Relaxed structures: Zr5TaSi4

In Zr5TaSi4, every Ta atom was replaced by Ti or Mo. Each began in the structure of Zr5TaSi4, and the atoms and the lattice relaxed within its symmetry.

Zr5TaSi4 (P4/m), relaxed in vdW-DF3-opt1 (Quantum ESPRESSO):
{"group": "P4/m", "cell": {"a": 6.952, "c": 3.7}, "sites": [["Si", "4j", 0.1257, 0.6222, 0], ["Ta", "1c", 0.5, 0.5, 0], ["Zr", "1a", 0, 0, 0], ["Zr", "4k", 0.1798, 0.3293, 0.5]]}

Zr5TaSi4 (P4/m), relaxed in LDA (VASP):
{"group": "P4/m", "cell": {"a": 6.901, "c": 3.659}, "sites": [["Si", "4j", 0.1255, 0.622, 0], ["Ta", "1c", 0.5, 0.5, 0], ["Zr", "1a", 0, 0, 0], ["Zr", "4k", 0.1798, 0.329, 0.5]]}

Zr5TaSi4 (P4/m), relaxed in r2SCAN+SOC (our DFT code):
{"group": "P4/m", "cell": {"a": 6.975, "c": 3.733}, "sites": [["Si", "4j", 0.1257, 0.6214, 0], ["Ta", "1c", 0.5, 0.5, 0], ["Zr", "1a", 0, 0, 0], ["Zr", "4k", 0.1795, 0.3297, 0.5]]}

Zr5TaSi4 (P4/m), relaxed in HSE06 (our DFT code):
{"group": "P4/m", "cell": {"a": 6.957, "c": 3.725}, "sites": [["Si", "4j", 0.126, 0.6222, 0], ["Ta", "1c", 0.5, 0.5, 0], ["Zr", "1a", 0, 0, 0], ["Zr", "4k", 0.1792, 0.3301, 0.5]]}

Zr5TaSi4 (P4/m), relaxed in HISS (our DFT code):
{"group": "P4/m", "cell": {"a": 6.942, "c": 3.73}, "sites": [["Si", "4j", 0.1262, 0.6221, 0], ["Ta", "1c", 0.5, 0.5, 0], ["Zr", "1a", 0, 0, 0], ["Zr", "4k", 0.179, 0.3303, 0.5]]}

Zr5TiSi4 (P4/m), relaxed in LDA (VASP):
{"group": "P4/m", "cell": {"a": 6.903, "c": 3.657}, "sites": [["Si", "4j", 0.1273, 0.6204, 0], ["Ti", "1c", 0.5, 0.5, 0], ["Zr", "1a", 0, 0, 0], ["Zr", "4k", 0.1771, 0.3272, 0.5]]}

Zr5TiSi4 (P4/m), relaxed in r2SCAN+SOC (our DFT code):
{"group": "P4/m", "cell": {"a": 6.989, "c": 3.727}, "sites": [["Si", "4j", 0.1266, 0.6204, 0], ["Ti", "1c", 0.5, 0.5, 0], ["Zr", "1a", 0, 0, 0], ["Zr", "4k", 0.1767, 0.3283, 0.5]]}

Zr5TiSi4 (P4/m), relaxed in HSE06 (our DFT code):
{"group": "P4/m", "cell": {"a": 6.968, "c": 3.718}, "sites": [["Si", "4j", 0.1273, 0.6211, 0], ["Ti", "1c", 0.5, 0.5, 0], ["Zr", "1a", 0, 0, 0], ["Zr", "4k", 0.1765, 0.3291, 0.5]]}

Zr5TiSi4 (P4/m), relaxed in HISS (our DFT code):
{"group": "P4/m", "cell": {"a": 6.955, "c": 3.719}, "sites": [["Si", "4j", 0.1274, 0.6211, 0], ["Ti", "1c", 0.5, 0.5, 0], ["Zr", "1a", 0, 0, 0], ["Zr", "4k", 0.1766, 0.3295, 0.5]]}

Zr5MoSi4 (P4/m), relaxed in vdW-DF3-opt1 (Quantum ESPRESSO):
{"group": "P4/m", "cell": {"a": 6.891, "c": 3.714}, "sites": [["Mo", "1c", 0.5, 0.5, 0], ["Si", "4j", 0.1269, 0.6226, 0], ["Zr", "1a", 0, 0, 0], ["Zr", "4k", 0.1818, 0.3311, 0.5]]}

Zr5MoSi4 (P4/m), relaxed in LDA (VASP):
{"group": "P4/m", "cell": {"a": 6.84, "c": 3.674}, "sites": [["Mo", "1c", 0.5, 0.5, 0], ["Si", "4j", 0.1269, 0.6223, 0], ["Zr", "1a", 0, 0, 0], ["Zr", "4k", 0.1816, 0.331, 0.5]]}

Zr5MoSi4 (P4/m), relaxed in r2SCAN+SOC (our DFT code):
{"group": "P4/m", "cell": {"a": 6.916, "c": 3.744}, "sites": [["Mo", "1c", 0.5, 0.5, 0], ["Si", "4j", 0.1263, 0.6219, 0], ["Zr", "1a", 0, 0, 0], ["Zr", "4k", 0.1821, 0.3316, 0.5]]}

Zr5MoSi4 (P4/m), relaxed in HSE06 (our DFT code):
{"group": "P4/m", "cell": {"a": 6.892, "c": 3.734}, "sites": [["Mo", "1c", 0.5, 0.5, 0], ["Si", "4j", 0.1264, 0.6226, 0], ["Zr", "1a", 0, 0, 0], ["Zr", "4k", 0.1826, 0.3324, 0.5]]}

Zr5MoSi4 (P4/m), relaxed in HISS (our DFT code):
{"group": "P4/m", "cell": {"a": 6.876, "c": 3.736}, "sites": [["Mo", "1c", 0.5, 0.5, 0], ["Si", "4j", 0.1259, 0.6225, 0], ["Zr", "1a", 0, 0, 0], ["Zr", "4k", 0.1833, 0.3329, 0.5]]}
